Relaxed point defects in Fe4Ni15Sn (P4/mmm)

Each is one defect in a periodic cell, named by the atoms that it adds and removes. Nearby atoms may have rearranged, and its site needn't be the most stable one. Unless it was free, the lattice is the bulk crystal's, which may come from another functional.

One Fe vacancy (Fe31Ni120Sn8, net moment 171.1 μB), relaxed in r2SCAN:
159
Lattice="7.1177 7.1177 0 0 14.2355 0 14.2355 14.2355 17.6995" pbc="T T T"
Ni 1.779 1.779 0.001
Sn 3.559 3.559 0.007
Ni 1.78 5.338 0.003
Ni 5.338 5.338 0.001
Sn 3.558 7.118 0.003
Sn 7.118 7.118 0.002
Ni 1.78 8.897 0.003
Ni 5.338 8.897 0.001
Sn 3.559 10.677 0.007
Sn 7.118 10.677 0.003
Ni 1.779 12.456 0.001
Ni 5.338 12.456 0.003
Sn 3.559 14.235 0.003
Sn 7.118 14.235 0.011
Ni 5.338 16.015 0.003
Sn 7.118 17.794 0.003
Ni 1.777 3.557 1.957
Ni 3.56 5.341 1.957
Ni 1.783 7.118 1.958
Ni 5.34 7.118 1.954
Ni 3.56 8.895 1.957
Ni 7.118 8.896 1.954
Ni 1.777 10.678 1.957
Ni 5.341 10.675 1.957
Ni 3.557 12.458 1.957
Ni 7.118 12.452 1.958
Ni 1.778 14.235 1.954
Ni 5.334 14.235 1.958
Ni 3.557 16.013 1.957
Ni 7.118 16.019 1.958
Ni 5.341 17.796 1.957
Ni 7.118 19.575 1.954
Fe 3.559 3.559 3.658
Ni 5.342 5.342 3.662
Fe 3.58 7.118 3.678
Fe 7.118 7.118 3.675
Ni 5.342 8.894 3.662
Ni 8.894 8.894 3.662
Fe 3.559 10.677 3.658
Fe 7.118 10.656 3.678
Ni 5.338 12.456 3.658
Ni 8.897 12.456 3.658
Fe 3.538 14.235 3.678
Fe 7.118 14.235 3.657
Ni 5.338 16.015 3.658
Ni 8.897 16.015 3.658
Fe 7.118 17.815 3.678
Ni 8.894 19.577 3.662
Ni 5.359 7.118 5.418
Ni 7.118 8.876 5.418
Ni 5.337 10.676 5.393
Ni 8.898 10.676 5.393
Ni 7.118 12.455 5.391
Ni 10.677 12.455 5.393
Ni 5.337 14.235 5.391
Ni 8.899 14.235 5.391
Ni 7.118 16.016 5.391
Ni 10.677 16.016 5.393
Ni 5.337 17.795 5.393
Ni 8.898 17.795 5.393
Ni 7.118 19.595 5.418
Ni 10.676 19.573 5.393
Ni 8.876 21.353 5.418
Ni 10.676 23.134 5.393
Ni 8.892 8.892 7.118
Fe 7.118 10.662 7.115
Fe 10.677 10.677 7.116
Ni 8.897 12.456 7.118
Ni 12.462 12.462 7.118
Fe 7.118 14.235 7.115
Fe 10.692 14.235 7.115
Ni 8.897 16.015 7.118
Ni 12.462 16.009 7.118
Fe 7.118 17.809 7.115
Fe 10.677 17.794 7.116
Ni 8.892 19.579 7.118
Ni 12.456 19.574 7.118
Fe 10.662 21.353 7.115
Ni 12.456 23.133 7.118
Ni 7.118 8.877 8.82
Ni 8.898 10.677 8.845
Ni 7.118 12.455 8.847
Ni 10.677 12.455 8.845
Ni 8.898 14.235 8.847
Ni 12.476 14.235 8.82
Ni 7.118 16.016 8.847
Ni 10.677 16.016 8.845
Ni 8.898 17.794 8.845
Ni 12.455 17.794 8.845
Ni 7.118 19.594 8.82
Ni 10.677 19.573 8.845
Ni 8.877 21.353 8.82
Ni 12.455 21.353 8.847
Ni 10.677 23.134 8.845
Ni 12.455 24.912 8.845
Ni 8.894 8.894 10.572
Fe 10.677 10.677 10.579
Ni 8.897 12.456 10.575
Ni 12.459 12.459 10.572
Fe 10.697 14.235 10.559
Fe 14.235 14.235 10.562
Ni 8.897 16.015 10.575
Ni 12.459 16.012 10.572
Fe 10.677 17.794 10.579
Fe 14.235 17.774 10.559
Ni 8.894 19.577 10.572
Ni 12.456 19.574 10.575
Fe 10.656 21.353 10.559
Fe 14.235 21.353 10.58
Ni 12.456 23.133 10.575
Fe 14.235 24.932 10.559
Ni 10.678 12.458 12.304
Ni 12.458 14.235 12.307
Ni 10.678 16.013 12.304
Ni 14.235 16.013 12.307
Ni 12.458 17.793 12.304
Ni 16.013 17.793 12.304
Ni 10.675 19.576 12.304
Ni 14.235 19.57 12.303
Ni 12.453 21.353 12.303
Ni 16.018 21.353 12.303
Ni 10.675 23.13 12.304
Ni 14.235 23.136 12.303
Ni 12.458 24.914 12.304
Ni 16.013 24.914 12.304
Ni 14.235 26.693 12.307
Ni 16.013 28.471 12.307
Ni 12.456 12.456 14.045
Fe 14.235 14.235 14.044
Ni 12.456 16.015 14.045
Ni 16.015 16.015 14.045
Fe 14.235 17.795 14.044
Fe 17.794 17.794 14.04
Ni 12.456 19.574 14.043
Ni 16.015 19.574 14.043
Fe 14.235 21.353 14.036
Fe 17.794 21.353 14.044
Ni 12.456 23.132 14.043
Ni 16.015 23.132 14.043
Fe 14.235 24.912 14.044
Fe 17.794 24.912 14.04
Ni 16.015 26.691 14.045
Fe 17.795 28.471 14.044
Ni 14.235 19.576 15.75
Ni 16.013 21.353 15.75
Ni 14.235 23.13 15.75
Ni 19.576 28.471 15.75
Ni 14.235 16.015 15.751
Ni 16.016 17.795 15.75
Ni 17.794 19.573 15.75
Ni 19.573 21.353 15.751
Ni 17.794 23.134 15.75
Ni 16.016 24.911 15.75
Ni 19.573 24.913 15.75
Ni 14.235 26.691 15.751
Ni 17.795 26.691 15.75
Ni 16.015 28.471 15.751
Ni 17.795 30.251 15.75
Ni 19.573 32.029 15.75

One Ni vacancy (Fe32Ni119Sn8, net moment 174.9 μB), relaxed in r2SCAN:
159
Lattice="7.1177 7.1177 0 0 14.2355 0 14.2355 14.2355 17.6995" pbc="T T T"
Sn 0.088 0.088 0
Sn 0.088 3.471 0
Sn 3.471 3.471 0
Ni 1.779 5.32 0
Ni 5.338 5.338 0
Sn 3.563 7.113 0
Ni 1.779 8.897 0
Ni 5.356 8.897 0
Sn 3.563 10.681 0
Ni 1.779 12.474 0
Ni 5.338 12.456 0
Sn 7.113 14.231 0
Sn 3.471 14.323 0
Ni 5.32 16.015 0
Sn 7.113 17.799 0
Ni 3.561 5.328 1.937
Ni 1.779 7.115 1.942
Ni 5.349 7.116 1.937
Ni 3.562 8.897 1.942
Ni 1.779 10.68 1.942
Ni 5.349 10.679 1.937
Ni 7.116 12.446 1.937
Ni 3.561 12.466 1.937
Ni 5.328 14.233 1.937
Ni 7.115 16.015 1.942
Ni 5.328 17.796 1.937
Ni 7.116 19.584 1.937
Ni 1.779 3.571 1.977
Ni 7.106 8.897 1.977
Ni 1.779 14.224 1.977
Ni 3.571 16.015 1.977
Ni 5.338 5.338 3.646
Fe 3.562 7.115 3.644
Fe 3.562 10.679 3.644
Ni 5.338 12.456 3.646
Fe 7.115 14.233 3.644
Ni 8.897 16.015 3.645
Fe 7.115 17.797 3.644
Fe 3.562 3.562 3.657
Fe 7.114 7.114 3.657
Ni 5.324 8.897 3.657
Ni 8.897 8.897 3.654
Fe 7.114 10.68 3.657
Ni 8.897 12.47 3.657
Fe 3.562 14.232 3.657
Ni 5.352 16.015 3.657
Ni 8.897 19.56 3.657
Ni 5.336 7.117 5.388
Ni 7.116 8.897 5.387
Ni 5.336 10.677 5.388
Ni 8.897 10.679 5.387
Ni 7.117 12.459 5.388
Ni 10.677 12.459 5.388
Ni 5.341 14.235 5.388
Ni 8.897 14.238 5.388
Ni 7.12 16.015 5.388
Ni 10.674 16.015 5.388
Ni 5.341 17.795 5.388
Ni 8.897 17.792 5.388
Ni 7.117 19.571 5.388
Ni 10.677 19.571 5.388
Ni 8.897 21.351 5.387
Ni 10.679 23.133 5.387
Fe 7.118 7.118 7.114
Ni 8.897 8.897 7.118
Fe 7.118 10.677 7.114
Fe 10.677 10.677 7.114
Ni 8.897 12.457 7.118
Ni 12.456 12.456 7.119
Fe 7.118 14.236 7.116
Fe 10.676 14.236 7.116
Ni 8.897 16.015 7.119
Ni 12.455 16.015 7.118
Fe 7.118 17.794 7.116
Fe 10.676 17.794 7.116
Ni 8.897 19.573 7.118
Ni 12.456 19.574 7.119
Fe 10.677 21.353 7.114
Ni 12.457 23.133 7.118
Ni 7.118 8.897 8.85
Ni 8.897 10.677 8.85
Ni 7.118 12.456 8.85
Ni 10.676 12.456 8.85
Ni 8.897 14.236 8.85
Ni 12.456 14.236 8.85
Ni 7.118 16.015 8.85
Ni 10.677 16.015 8.85
Ni 8.897 17.794 8.85
Ni 12.456 17.794 8.85
Ni 7.118 19.574 8.85
Ni 10.676 19.574 8.85
Ni 8.897 21.353 8.85
Ni 12.456 21.353 8.85
Ni 10.677 23.133 8.85
Ni 12.456 24.912 8.85
Ni 8.897 8.897 10.582
Fe 10.677 10.677 10.585
Ni 8.897 12.457 10.581
Ni 12.456 12.456 10.581
Fe 10.676 14.236 10.583
Fe 14.235 14.235 10.585
Ni 8.897 16.015 10.581
Ni 12.455 16.015 10.581
Fe 10.676 17.794 10.583
Fe 14.235 17.794 10.585
Ni 8.897 19.573 10.581
Ni 12.456 19.574 10.581
Fe 10.677 21.353 10.585
Fe 14.236 21.354 10.583
Ni 12.457 23.133 10.581
Fe 14.236 24.911 10.583
Ni 10.677 12.459 12.311
Ni 12.453 14.235 12.311
Ni 10.674 16.015 12.312
Ni 14.233 16.015 12.313
Ni 12.453 17.795 12.311
Ni 16.015 17.797 12.313
Ni 10.677 19.571 12.311
Ni 14.235 19.576 12.311
Ni 12.459 21.352 12.311
Ni 16.015 21.356 12.312
Ni 10.679 23.133 12.313
Ni 14.238 23.133 12.312
Ni 12.459 24.913 12.311
Ni 16.015 24.909 12.312
Ni 14.235 26.689 12.311
Ni 16.015 28.469 12.313
Fe 14.232 14.232 14.042
Ni 12.442 16.015 14.043
Ni 16.015 16.015 14.045
Fe 14.232 17.798 14.042
Fe 17.798 17.798 14.042
Ni 16.015 19.588 14.043
Ni 12.47 23.133 14.043
Ni 16.015 26.677 14.043
Fe 17.798 28.467 14.042
Ni 12.456 12.456 14.054
Ni 12.456 19.574 14.054
Fe 14.233 21.35 14.056
Fe 17.797 21.35 14.056
Ni 16.015 23.133 14.055
Fe 14.233 24.915 14.056
Fe 17.797 24.915 14.056
Ni 14.224 16.015 15.723
Ni 16.015 17.806 15.723
Ni 16.015 28.459 15.723
Ni 17.806 30.25 15.723
Ni 14.233 19.563 15.763
Ni 17.796 19.563 15.763
Ni 16.015 21.35 15.757
Ni 19.584 21.351 15.763
Ni 14.233 23.133 15.757
Ni 17.797 23.133 15.757
Ni 16.015 24.915 15.757
Ni 19.584 24.914 15.763
Ni 14.233 26.702 15.763
Ni 17.796 26.702 15.763
Ni 19.563 28.469 15.763
Ni 19.563 32.032 15.763

One Sn vacancy (Fe32Ni120Sn7, net moment 176.6 μB), relaxed in r2SCAN:
159
Lattice="7.1177 7.1177 0 0 14.2355 0 14.2355 14.2355 17.6995" pbc="T T T"
Ni 1.699 1.708 0.001
Sn 3.55 3.568 0.001
Ni 1.776 5.342 0.001
Ni 5.41 5.419 0.001
Sn 0 7.118 0.001
Sn 3.694 7.229 0.001
Ni 7.037 7.198 0.001
Ni 1.806 8.891 0.001
Sn 7.007 10.542 0.001
Sn 3.604 10.632 0.001
Sn 0.009 10.684 0.001
Ni 5.345 12.43 0.001
Ni 1.707 12.529 0.001
Sn 3.552 14.227 0.001
Ni 5.332 16.021 0.001
Ni 1.762 3.558 1.92
Ni 3.56 5.356 1.92
Ni 1.793 7.119 1.926
Ni 5.379 7.106 1.93
Ni 7.129 8.857 1.93
Ni 1.78 10.688 1.934
Ni 7.117 12.443 1.926
Ni 3.548 12.456 1.934
Ni 1.722 14.246 1.89
Ni 5.335 14.235 1.938
Ni 3.549 16.016 1.931
Ni 7.118 16.018 1.938
Ni 5.338 17.804 1.931
Ni 7.107 19.632 1.89
Ni 3.544 8.906 1.971
Ni 5.33 10.692 1.971
Fe 3.552 3.566 3.628
Fe 3.567 7.12 3.634
Fe 7.118 7.117 3.642
Ni 5.342 8.894 3.64
Fe 3.551 10.685 3.649
Fe 7.116 10.669 3.634
Ni 5.334 12.476 3.649
Ni 8.896 12.457 3.633
Fe 3.538 14.238 3.626
Fe 7.12 14.233 3.634
Ni 5.334 16.02 3.635
Ni 8.878 16.02 3.649
Fe 7.116 17.816 3.626
Ni 5.34 19.574 3.643
Ni 8.885 19.586 3.636
Ni 8.897 23.131 3.643
Ni 5.336 7.12 5.383
Ni 7.116 8.9 5.383
Ni 5.336 10.681 5.378
Ni 8.895 10.68 5.377
Ni 7.116 12.459 5.376
Ni 10.674 12.458 5.377
Ni 5.332 14.243 5.377
Ni 8.895 14.238 5.376
Ni 7.111 16.021 5.377
Ni 10.673 16.018 5.378
Ni 5.335 17.799 5.376
Ni 8.888 17.802 5.38
Ni 7.114 19.578 5.385
Ni 10.669 19.583 5.38
Ni 8.893 21.358 5.385
Ni 10.672 23.137 5.376
Fe 7.113 7.123 7.114
Ni 8.895 8.903 7.116
Fe 7.114 10.682 7.111
Fe 10.673 10.68 7.11
Ni 8.894 12.46 7.113
Ni 12.45 12.458 7.116
Fe 7.114 14.24 7.107
Fe 10.672 14.239 7.111
Ni 8.892 16.018 7.112
Ni 12.451 16.02 7.116
Fe 7.112 17.797 7.113
Fe 10.673 17.799 7.109
Ni 8.894 19.577 7.117
Ni 12.453 19.579 7.112
Fe 10.674 21.359 7.113
Ni 12.452 23.137 7.113
Ni 8.894 10.682 8.851
Ni 10.671 12.46 8.851
Ni 8.892 14.24 8.851
Ni 12.45 14.24 8.851
Ni 10.671 16.02 8.851
Ni 14.231 16.021 8.851
Ni 8.894 17.797 8.851
Ni 12.452 17.8 8.851
Ni 10.674 19.578 8.851
Ni 14.232 19.579 8.851
Ni 8.894 21.358 8.851
Ni 12.454 21.358 8.851
Ni 10.674 23.138 8.851
Ni 14.231 23.135 8.851
Ni 12.451 24.915 8.851
Ni 14.231 26.695 8.851
Ni 8.895 8.903 10.585
Fe 10.673 10.68 10.592
Ni 8.894 12.46 10.589
Ni 12.45 12.458 10.585
Fe 10.672 14.239 10.591
Fe 14.231 14.24 10.587
Ni 8.892 16.018 10.589
Ni 12.451 16.02 10.585
Fe 10.673 17.799 10.592
Fe 14.232 17.799 10.591
Ni 8.894 19.577 10.584
Ni 12.453 19.579 10.589
Fe 10.674 21.359 10.589
Fe 14.232 21.357 10.594
Ni 12.452 23.137 10.588
Fe 14.23 24.915 10.589
Ni 10.674 12.458 12.324
Ni 12.454 14.238 12.318
Ni 10.673 16.018 12.323
Ni 14.234 16.018 12.318
Ni 12.453 17.799 12.323
Ni 16.013 17.797 12.324
Ni 10.669 19.583 12.321
Ni 14.233 19.577 12.325
Ni 12.45 21.361 12.324
Ni 16.013 21.356 12.325
Ni 10.672 23.137 12.326
Ni 14.228 23.139 12.324
Ni 12.452 24.917 12.326
Ni 16.006 24.92 12.321
Ni 14.231 26.696 12.316
Ni 16.011 28.475 12.316
Fe 14.236 14.235 14.059
Ni 12.46 16.011 14.061
Fe 14.233 17.787 14.067
Fe 17.788 17.801 14.073
Ni 12.451 19.593 14.052
Ni 16.014 19.575 14.069
Fe 14.238 21.351 14.068
Fe 17.803 21.356 14.067
Ni 12.452 23.137 14.067
Ni 15.996 23.138 14.052
Fe 14.233 24.933 14.075
Fe 17.786 24.921 14.052
Ni 12.458 26.692 14.058
Ni 16.003 26.704 14.066
Fe 17.773 28.473 14.075
Ni 16.015 30.249 14.058
Ni 17.779 23.141 15.731
Ni 19.565 24.927 15.731
Ni 14.247 15.975 15.772
Ni 15.997 17.793 15.781
Ni 14.234 19.56 15.775
Ni 17.796 19.592 15.781
Ni 19.614 21.342 15.772
Ni 16.029 21.355 15.775
Ni 14.236 23.136 15.763
Ni 16.015 24.924 15.767
Ni 14.225 26.749 15.812
Ni 17.783 26.691 15.767
Ni 15.957 28.482 15.812
Ni 19.571 28.471 15.763
Ni 17.785 30.251 15.77
Ni 19.573 32.04 15.77
